Relaxed structures from a DFT study of Sn substituting for Ti at the (011) twin boundary in C54 TiSi2

They can include metastable forms and reference structures, such as a clean host or a free molecule. Learned potentials proposed many of the starting structures, and made any amorphous part.

A periodic cell (Si64SnTi31), relaxed in r2SCAN:
96
Lattice="9.5577 0 0 4.7789 8.228 8.5215 4.7789 -8.228 8.5215" pbc="T T T"
Ti 2.381 0.001 0.019
Ti 5.972 -2.03 2.135
Ti 10.747 -2.029 2.129
Si 3.582 -0.709 2.132
Si 8.36 -0.674 2.132
Si 5.974 0.73 2.133
Si 10.748 0.728 2.134
Ti 3.581 2.055 2.133
Ti 8.36 2.056 2.133
Ti 4.782 0.001 4.248
Si 2.382 1.34 4.242
Si 4.78 2.778 4.242
Ti 11.942 -4.104 4.269
Si 4.784 -2.77 4.27
Si 9.567 -2.769 4.262
Si 7.173 -1.319 4.267
Si 11.948 -1.315 4.267
Ti 9.561 0.02 4.272
Si 7.166 1.337 4.25
Si 9.553 2.781 4.251
Ti 7.159 4.102 4.273
Ti 5.968 -6.157 6.425
Ti 10.753 -6.186 6.426
Si 8.342 -4.852 6.432
Si 13.128 -4.835 6.409
Si 5.979 -3.392 6.393
Si 10.745 -3.39 6.408
Ti 8.357 -2.061 6.39
Ti 13.136 -2.053 6.397
Si 5.965 -0.721 6.378
Si 10.758 -0.718 6.394
Si 3.565 0.743 6.358
Si 8.348 0.725 6.379
Ti 10.746 2.043 6.362
Ti 5.973 2.069 6.361
Si 3.599 3.375 6.358
Si 8.372 3.393 6.379
Si 5.962 4.835 6.395
Si 10.754 4.837 6.38
Ti 13.141 6.167 6.395
Si 4.849 1.193 8.39
Si 11.87 2.921 8.391
Ti 11.937 -8.207 8.515
Si 9.559 -6.889 8.545
Si 14.332 -6.891 8.535
Si 7.161 -5.451 8.547
Si 11.945 -5.446 8.536
Ti 4.784 -4.127 8.516
Ti 9.562 -4.107 8.54
Si 7.17 -2.797 8.52
Si 11.953 -2.791 8.52
Si 4.789 -1.343 8.525
Si 9.562 -1.34 8.518
Ti 7.163 -0.004 8.52
Ti 11.968 0.005 8.536
Si 9.547 1.357 8.493
Si 7.172 2.759 8.492
Ti 9.557 4.124 8.521
Ti 14.312 4.116 8.536
Si 7.158 5.459 8.517
Si 11.931 5.461 8.523
Si 9.55 6.914 8.522
Si 14.325 6.907 8.52
Si 10.571 0.586 10.596
Si 6.152 3.53 10.594
Si 10.752 -4.84 10.654
Si 15.527 -4.841 10.655
Si 8.36 -3.405 10.655
Si 13.139 -3.438 10.655
Ti 10.752 -2.086 10.651
Ti 15.527 -2.087 10.656
Si 13.141 -0.949 10.654
Si 8.359 -0.795 10.654
Si 6.149 0.585 10.713
Ti 8.36 2.057 10.654
Sn 13.142 2.06 10.657
Si 10.571 3.528 10.714
Si 8.361 4.91 10.656
Si 13.138 5.067 10.655
Ti 16.717 -4.107 12.77
Si 9.55 -2.797 12.787
Si 14.326 -2.79 12.788
Si 11.932 -1.342 12.784
Si 16.715 -1.341 12.791
Ti 9.556 -0.005 12.79
Ti 14.311 0.005 12.774
Si 16.73 1.359 12.815
Si 9.546 2.758 12.816
Ti 11.967 4.116 12.774
Si 11.868 1.193 12.919
Si 14.406 2.924 12.924
Ti 13.142 -2.053 14.911
Si 10.756 -0.72 14.929
Si 15.52 -0.72 14.914
Si 8.373 0.725 14.931
Si 13.156 0.742 14.951

A periodic cell (Si128SnTi63), relaxed in r2SCAN with the first 40 atoms held:
192
Lattice="9.5577 5.9227 0 -9.5577 5.9227 0 0 0 23.9105" pbc="T T T"
Ti -0.637 1.711 0
Ti -4.143 4.672 0
Ti 0.637 4.673 0
Ti 5.416 4.672 0
Ti -5.416 7.634 0
Ti -0.637 7.634 0
Ti 4.142 7.634 0
Ti 0.637 10.595 0
Si -3 2.649 1.154
Si 1.779 2.649 1.154
Si -6.558 5.611 1.154
Si -1.779 5.611 1.154
Si 3 5.611 1.154
Si 7.779 5.611 1.154
Si -3 8.572 1.154
Si 1.779 8.572 1.154
Si 0.604 0.649 1.992
Si -5.383 3.61 1.992
Si -0.604 3.61 1.992
Si 4.175 3.611 1.992
Si -4.175 6.572 1.992
Si 0.604 6.572 1.992
Si 5.383 6.572 1.992
Si -0.604 9.533 1.992
Si 0.604 0.649 21.918
Si -5.383 3.61 21.918
Si -0.604 3.61 21.918
Si 4.175 3.611 21.918
Si -4.175 6.572 21.918
Si 0.604 6.572 21.918
Si 5.383 6.572 21.918
Si -0.604 9.533 21.918
Si -3 2.649 22.756
Si 1.779 2.649 22.756
Si -6.558 5.611 22.756
Si -1.779 5.611 22.756
Si 3 5.611 22.756
Si 7.779 5.611 22.756
Si -3 8.572 22.756
Si 1.779 8.572 22.756
Ti -1.779 1.574 3.025
Ti -3.002 4.535 3.024
Ti 1.778 4.535 3.027
Ti 6.557 4.534 3.026
Ti -6.554 7.496 3.023
Ti -1.777 7.496 3.024
Ti 3 7.496 3.028
Ti 1.777 10.457 3.024
Si 0.593 2.503 3.969
Si -5.366 5.466 3.972
Si -0.591 5.469 3.973
Si 4.191 5.465 3.975
Si -4.188 8.427 3.975
Si 0.586 8.427 3.975
Si 5.366 8.432 3.976
Si -0.592 11.386 3.968
Si -1.79 3.514 5.008
Si 2.997 3.515 5.013
Si -7.769 6.476 5.007
Si -2.989 6.482 5.018
Si 1.784 6.482 5.019
Si 6.559 6.476 5.01
Si -1.786 9.438 5.02
Si 2.994 9.445 5.014
Ti -0.598 1.476 5.959
Ti -4.183 4.441 5.974
Ti 0.6 4.434 5.957
Ti 5.378 4.434 5.977
Ti -5.37 7.396 5.972
Ti -0.595 7.4 5.987
Ti 4.174 7.4 5.969
Ti 0.596 10.366 5.962
Si -2.997 2.398 6.912
Si 1.794 2.392 6.912
Si -6.571 5.356 6.911
Si -1.788 5.356 6.918
Si 2.989 5.352 6.914
Si 7.763 5.363 6.912
Si -2.98 8.311 6.936
Si 1.787 8.327 6.92
Si 0.598 0.454 7.943
Si -0.59 3.371 7.923
Si -5.376 3.415 7.968
Si 4.183 3.405 7.956
Si -4.19 6.367 7.972
Si 0.605 6.385 7.99
Si 5.368 6.379 7.963
Si -0.602 9.356 7.97
Ti -1.793 1.378 8.91
Ti -2.998 4.328 8.918
Ti 1.776 4.317 8.901
Ti 6.566 4.346 8.914
Ti -6.566 7.305 8.918
Ti 2.989 7.305 8.933
Ti 1.777 10.274 8.916
Ti -1.776 7.283 8.956
Si -0.594 5.079 9.762
Si 0.607 8.224 9.847
Si -5.423 5.239 9.943
Si 4.213 5.244 9.932
Si 5.38 8.206 9.944
Si -0.575 11.223 9.911
Si 0.595 2.288 9.959
Si -4.189 8.265 9.956
Si -3.225 6.195 10.736
Si -1.815 3.23 10.813
Si 2.981 3.267 10.801
Si 1.968 6.091 10.792
Si -7.777 6.226 10.802
Si 6.577 6.214 10.8
Si 2.983 9.177 10.807
Si -1.728 9.318 10.81
Ti -0.629 1.226 11.956
Ti -4.152 4.168 11.956
Ti 0.619 4.181 11.956
Ti 5.428 4.175 11.956
Sn -0.711 6.8 11.955
Ti -5.411 7.188 11.956
Ti 4.155 7.159 11.956
Ti 0.608 10.141 11.955
Si -1.814 3.231 13.099
Si 2.982 3.269 13.11
Si 1.964 6.091 13.12
Si -7.778 6.224 13.11
Si 6.577 6.213 13.111
Si 2.984 9.178 13.104
Si -1.727 9.317 13.105
Si -3.223 6.194 13.176
Si 0.595 2.288 13.953
Si -5.423 5.239 13.967
Si 4.211 5.246 13.979
Si 5.38 8.206 13.968
Si -4.188 8.266 13.955
Si -0.576 11.224 13.997
Si 0.607 8.223 14.064
Si -0.593 5.08 14.151
Ti -1.794 1.379 15
Ti -2.999 4.327 14.994
Ti 1.776 4.317 15.011
Ti 6.565 4.347 14.998
Ti -6.566 7.306 14.991
Ti -1.775 7.284 14.954
Ti 2.988 7.307 14.977
Ti 1.776 10.273 14.997
Si -5.376 3.413 15.942
Si -4.19 6.366 15.94
Si 0.606 6.385 15.923
Si 5.367 6.379 15.949
Si -0.602 9.354 15.942
Si 0.597 0.453 15.969
Si -0.59 3.369 15.987
Si 4.183 3.404 15.955
Si -2.997 2.398 16.998
Si 1.793 2.393 16.997
Si -6.57 5.356 17
Si -1.788 5.355 16.993
Si 2.989 5.351 16.997
Si 7.763 5.362 16.999
Si -2.981 8.313 16.973
Si 1.786 8.328 16.991
Ti -4.182 4.443 17.935
Ti 5.378 4.436 17.932
Ti -5.37 7.395 17.939
Ti -0.596 7.398 17.925
Ti 4.174 7.398 17.944
Ti 0.596 10.368 17.947
Ti -0.598 1.473 17.954
Ti 0.6 4.436 17.951
Si -1.79 3.514 18.903
Si 2.996 3.515 18.898
Si -7.769 6.477 18.903
Si -2.99 6.483 18.892
Si 1.785 6.483 18.891
Si 6.559 6.476 18.9
Si -1.786 9.438 18.891
Si 2.994 9.445 18.897
Si 0.593 2.504 19.941
Si -5.366 5.467 19.937
Si -0.59 5.47 19.935
Si 4.191 5.465 19.935
Si -4.189 8.429 19.935
Si 0.585 8.429 19.936
Si 5.366 8.433 19.935
Si -0.592 11.386 19.942
Ti -1.778 1.574 20.885
Ti -3.002 4.535 20.888
Ti 1.779 4.534 20.885
Ti 6.557 4.533 20.887
Ti -6.554 7.497 20.886
Ti -1.777 7.497 20.885
Ti 3.001 7.497 20.882
Ti 1.777 10.456 20.887

A periodic cell (Si128SnTi63), relaxed in r2SCAN with the first 40 atoms held:
192
Lattice="9.5577 5.9227 0 -9.5577 5.9227 0 0 0 23.9105" pbc="T T T"
Ti -0.637 1.711 0
Ti -4.143 4.672 0
Ti 0.637 4.673 0
Ti 5.416 4.672 0
Ti -5.416 7.634 0
Ti -0.637 7.634 0
Ti 4.142 7.634 0
Ti 0.637 10.595 0
Si -3 2.649 1.154
Si 1.779 2.649 1.154
Si -6.558 5.611 1.154
Si -1.779 5.611 1.154
Si 3 5.611 1.154
Si 7.779 5.611 1.154
Si -3 8.572 1.154
Si 1.779 8.572 1.154
Si 0.604 0.649 1.992
Si -5.383 3.61 1.992
Si -0.604 3.61 1.992
Si 4.175 3.611 1.992
Si -4.175 6.572 1.992
Si 0.604 6.572 1.992
Si 5.383 6.572 1.992
Si -0.604 9.533 1.992
Si 0.604 0.649 21.918
Si -5.383 3.61 21.918
Si -0.604 3.61 21.918
Si 4.175 3.611 21.918
Si -4.175 6.572 21.918
Si 0.604 6.572 21.918
Si 5.383 6.572 21.918
Si -0.604 9.533 21.918
Si -3 2.649 22.756
Si 1.779 2.649 22.756
Si -6.558 5.611 22.756
Si -1.779 5.611 22.756
Si 3 5.611 22.756
Si 7.779 5.611 22.756
Si -3 8.572 22.756
Si 1.779 8.572 22.756
Ti -1.778 1.579 3.017
Ti -3.002 4.536 3.014
Ti 1.783 4.533 3.025
Ti 6.559 4.536 3.036
Ti -6.557 7.498 3.028
Ti -1.775 7.49 3.012
Ti 3.002 7.495 3.031
Ti 1.77 10.458 3.022
Si 0.586 2.504 3.958
Si -5.372 5.465 3.962
Si -0.583 5.464 3.965
Si 4.195 5.458 3.975
Si -4.188 8.423 3.963
Si 0.589 8.421 3.967
Si 5.362 8.442 3.958
Si -0.59 11.397 3.968
Si -1.783 3.534 4.997
Si 2.988 3.513 5.02
Si -2.989 6.439 4.977
Si -7.776 6.488 5.022
Si 1.779 6.473 5.003
Si 6.548 6.516 5.013
Si -1.775 9.425 5.014
Si 2.987 9.459 5.017
Ti 4.18 7.416 5.946
Ti -0.594 1.506 5.97
Ti -4.197 4.44 5.971
Ti 0.584 4.439 5.978
Ti 5.391 4.429 5.98
Ti -5.372 7.381 5.961
Ti -0.596 7.374 5.96
Ti 0.597 10.356 5.98
Si 7.855 5.355 6.734
Si -2.986 8.147 6.767
Si -2.969 2.417 6.889
Si 1.756 2.369 6.915
Si -6.573 5.347 6.927
Si -1.801 5.345 6.94
Si 2.966 5.408 6.933
Si 1.81 8.287 6.903
Si 3.962 3.352 7.794
Si -0.409 9.184 7.929
Si 0.585 0.443 7.971
Si -5.376 3.416 7.972
Si -0.6 3.405 7.988
Si -4.21 6.385 8.011
Si 0.566 6.366 7.989
Si 5.292 6.614 8.004
Sn 6.459 4.323 8.791
Ti -1.8 1.369 8.936
Ti -3.01 4.332 8.941
Ti 1.778 4.339 8.943
Ti -6.557 7.302 8.946
Ti -1.805 7.319 8.947
Ti 2.992 7.295 8.95
Ti 1.774 10.259 8.945
Si 0.584 2.298 9.982
Si -5.387 5.257 10.005
Si -0.616 5.268 9.983
Si -4.232 8.062 10.031
Si 0.61 8.227 10.019
Si 5.359 8.233 9.997
Si -0.507 11.251 10.023
Si 3.995 5.308 10.124
Si 2.976 3.219 10.826
Si -1.794 3.259 10.828
Si -7.771 6.228 10.842
Si 1.746 6.235 10.844
Si 2.986 9.189 10.841
Si -2.977 6.175 10.85
Si 6.563 6.344 10.925
Si -1.739 9.197 10.889
Ti -0.649 1.241 11.993
Ti -4.159 4.185 12.001
Ti 0.621 4.194 11.983
Ti 5.42 4.203 11.96
Ti -5.43 7.126 12.017
Ti -0.639 7.14 11.999
Ti 4.147 7.174 12.003
Ti 0.618 10.115 11.986
Si -1.778 3.269 13.143
Si 2.995 3.256 13.131
Si -3.019 6.22 13.146
Si 1.772 6.214 13.148
Si 2.987 9.188 13.146
Si -7.809 6.217 13.152
Si 6.538 6.233 13.189
Si -1.762 9.168 13.168
Si 0.596 2.302 13.984
Si -5.394 5.25 13.993
Si -0.608 5.256 13.982
Si 4.172 5.253 13.98
Si -4.183 8.224 13.978
Si 0.602 8.208 13.993
Si 5.369 8.232 14.005
Si -0.617 11.189 13.984
Ti -1.778 1.385 15.024
Ti -3.006 4.338 15.014
Ti 1.778 4.332 15.007
Ti 6.55 4.331 15.008
Ti -6.562 7.3 14.998
Ti -1.782 7.288 15.014
Ti 2.996 7.298 15.005
Ti 1.765 10.254 15.017
Si 0.587 0.444 15.96
Si -5.379 3.4 15.968
Si -0.593 3.406 15.966
Si 4.183 3.403 15.961
Si -4.195 6.365 15.961
Si 0.59 6.362 15.961
Si 5.366 6.361 15.966
Si -0.598 9.323 15.961
Si -2.999 2.396 17.003
Si 1.785 2.393 16.998
Si -6.571 5.358 16.999
Si -1.79 5.353 17.003
Si 2.987 5.353 17.001
Si 7.767 5.352 17.003
Si -2.995 8.314 17
Si 1.784 8.312 17.002
Ti -4.186 4.438 17.948
Ti 0.596 4.436 17.95
Ti 5.373 4.436 17.947
Ti 0.595 10.359 17.946
Ti -0.6 1.472 17.951
Ti -5.378 7.394 17.953
Ti -0.6 7.393 17.952
Ti 4.178 7.392 17.956
Si -1.788 3.514 18.904
Si 2.991 3.514 18.902
Si -7.773 6.475 18.901
Si -2.994 6.476 18.903
Si 1.785 6.476 18.902
Si 6.562 6.475 18.902
Si -1.788 9.436 18.901
Si 2.99 9.437 18.902
Si 0.59 2.503 19.941
Si -5.371 5.464 19.943
Si -0.593 5.463 19.942
Si 4.187 5.464 19.942
Si -4.189 8.427 19.941
Si 0.59 8.426 19.941
Si 5.369 8.428 19.941
Si -0.592 11.387 19.941
Ti -1.778 1.572 20.889
Ti -3.002 4.532 20.892
Ti 1.777 4.532 20.891
Ti 6.556 4.531 20.892
Ti -6.557 7.496 20.888
Ti -1.778 7.496 20.889
Ti 3.001 7.496 20.889
Ti 1.777 10.454 20.892

A slab (Si128SnTi63), relaxed in r2SCAN with the first 40 atoms held:
192
Lattice="9.5577 5.9227 0 -9.5577 5.9227 0 0 0 36.36" pbc="T T F"
Si 0.636 0.672 14.702
Si -5.349 3.63 14.705
Si -0.57 3.63 14.705
Si 4.209 3.63 14.705
Si -4.143 6.595 14.702
Si 0.636 6.595 14.702
Si 5.415 6.595 14.702
Si -0.57 9.553 14.705
Si -2.964 2.669 15.547
Si 1.815 2.669 15.547
Si -6.527 5.633 15.548
Si -1.748 5.633 15.548
Si 3.031 5.633 15.548
Si 7.81 5.633 15.548
Si -2.964 8.592 15.547
Si 1.815 8.592 15.547
Ti -0.604 1.732 16.701
Ti -4.108 4.691 16.7
Ti 0.671 4.692 16.7
Ti 5.45 4.691 16.7
Ti -5.383 7.656 16.701
Ti -0.604 7.655 16.701
Ti 4.175 7.655 16.701
Ti 0.671 10.614 16.7
Si -2.963 2.673 17.856
Si 1.816 2.673 17.856
Si -6.526 5.635 17.856
Si -1.747 5.635 17.856
Si 3.032 5.635 17.856
Si 7.811 5.635 17.856
Si -2.963 8.596 17.856
Si 1.816 8.596 17.856
Si 0.637 0.671 18.694
Si -5.348 3.632 18.695
Si -0.569 3.632 18.695
Si 4.21 3.632 18.695
Si -4.142 6.594 18.694
Si 0.637 6.594 18.694
Si 5.416 6.594 18.694
Si -0.569 9.555 18.695
Si -0.214 3.078 6.498
Si 4.565 3.077 6.498
Si -0.213 9.001 6.498
Si 4.565 9 6.499
Si -5.43 5.34 6.906
Si -0.651 5.34 6.906
Si 4.128 5.34 6.906
Si -0.651 11.263 6.906
Ti -2.95 4.286 7.746
Ti 1.828 4.286 7.747
Ti 6.607 4.286 7.746
Ti 1.828 10.209 7.747
Ti -1.768 1.413 7.801
Ti -6.547 7.336 7.801
Ti -1.768 7.336 7.801
Ti 3.011 7.336 7.801
Si -8.89 6.335 8.734
Si -4.111 6.335 8.734
Si 0.668 6.335 8.734
Si 5.447 6.335 8.734
Si -5.333 3.397 8.818
Si -0.554 3.397 8.818
Si 4.225 3.397 8.818
Si -0.554 9.319 8.818
Si -2.967 2.441 9.727
Si 1.812 2.441 9.727
Si -6.502 5.354 9.726
Si -1.723 5.354 9.725
Si 3.056 5.354 9.726
Si 7.835 5.354 9.726
Si -2.967 8.363 9.727
Si 1.812 8.363 9.727
Ti -0.564 1.477 10.703
Ti -4.131 4.471 10.728
Ti 0.648 4.471 10.728
Ti 5.426 4.471 10.728
Ti -5.343 7.4 10.703
Ti -0.564 7.4 10.703
Ti 4.215 7.4 10.703
Ti 0.647 10.394 10.728
Si -1.753 3.527 11.686
Si 3.026 3.527 11.686
Si -7.726 6.507 11.668
Si -2.947 6.507 11.668
Si 1.832 6.507 11.668
Si 6.61 6.507 11.668
Si -1.753 9.45 11.686
Si 3.026 9.45 11.686
Si 0.622 2.517 12.719
Si -5.333 5.48 12.723
Si -0.554 5.48 12.723
Si 4.224 5.48 12.723
Si -4.157 8.44 12.719
Si 0.621 8.44 12.719
Si 5.4 8.44 12.718
Si -0.554 11.403 12.723
Ti -1.749 1.593 13.67
Ti -2.965 4.554 13.672
Ti 1.814 4.553 13.672
Ti 6.593 4.554 13.672
Ti -6.528 7.516 13.67
Ti -1.749 7.516 13.67
Ti 3.03 7.516 13.671
Ti 1.814 10.476 13.672
Ti -1.743 1.595 19.728
Ti -2.968 4.556 19.727
Ti 1.813 4.556 19.727
Ti 6.593 4.556 19.731
Ti -6.524 7.518 19.73
Ti -1.744 7.519 19.731
Ti 3.034 7.518 19.728
Ti 1.813 10.479 19.727
Si 0.625 2.527 20.679
Si -5.336 5.49 20.685
Si -0.557 5.487 20.678
Si 4.223 5.491 20.68
Si 5.4 8.449 20.68
Si -4.158 8.45 20.684
Si 0.624 8.454 20.684
Si -0.551 11.41 20.683
Si -1.756 3.536 21.719
Si 3.025 3.537 21.722
Si -7.737 6.498 21.726
Si -2.96 6.497 21.721
Si 1.821 6.495 21.716
Si 6.601 6.505 21.721
Si -1.753 9.47 21.73
Si 3.022 9.461 21.722
Ti -0.561 1.5 22.676
Ti -4.151 4.46 22.681
Ti 0.627 4.458 22.675
Ti 5.409 4.466 22.677
Ti -5.344 7.416 22.682
Ti -0.568 7.419 22.671
Ti 4.216 7.421 22.68
Ti 0.625 10.386 22.701
Si -2.95 2.42 23.634
Si 1.825 2.42 23.629
Si -6.543 5.377 23.641
Si -1.762 5.375 23.634
Si 3.019 5.386 23.634
Si 7.797 5.393 23.639
Si -2.964 8.342 23.625
Si 1.822 8.348 23.632
Si 0.617 6.357 24.642
Si 0.626 0.472 24.692
Si -5.332 3.436 24.687
Si -0.566 3.432 24.673
Si 4.22 3.434 24.669
Si -4.149 6.374 24.667
Si 5.417 6.394 24.672
Si -0.581 9.388 24.705
Ti -6.533 7.331 25.627
Ti -1.764 7.321 25.614
Ti 3.038 7.332 25.627
Ti 1.816 10.251 25.649
Ti -1.746 1.409 25.652
Ti -2.951 4.331 25.652
Ti 1.826 4.358 25.65
Ti 6.614 4.356 25.654
Si 0.619 8.117 26.483
Si 0.64 2.327 26.628
Si -5.38 5.297 26.64
Si -0.597 5.295 26.63
Si 4.219 5.281 26.598
Si -4.147 8.23 26.626
Si 5.446 8.208 26.663
Si -0.534 11.213 26.672
Si -7.753 6.32 27.546
Si -2.977 6.253 27.526
Si 1.828 6.286 27.509
Si 3.029 3.289 27.617
Si 6.63 6.24 27.565
Si -1.867 9.152 27.595
Si 3.179 9.166 27.586
Si -1.735 3.286 27.654
Ti -0.538 1.255 28.648
Ti -4.186 4.275 28.574
Ti 0.653 4.304 28.571
Ti 5.357 4.273 28.615
Ti -5.367 7.149 28.607
Ti -0.616 7.155 28.582
Ti 4.218 7.068 28.669
Sn 0.703 9.735 28.887
Si -3.049 2.318 29.506
Si -3.046 8.193 29.512
Si 1.848 2.37 29.592
Si 3.023 4.591 29.729
Si -2.573 5.913 29.824
Si 1.721 6.559 29.811
Si -7.373 5.998 29.866
Si 6.904 5.987 29.883
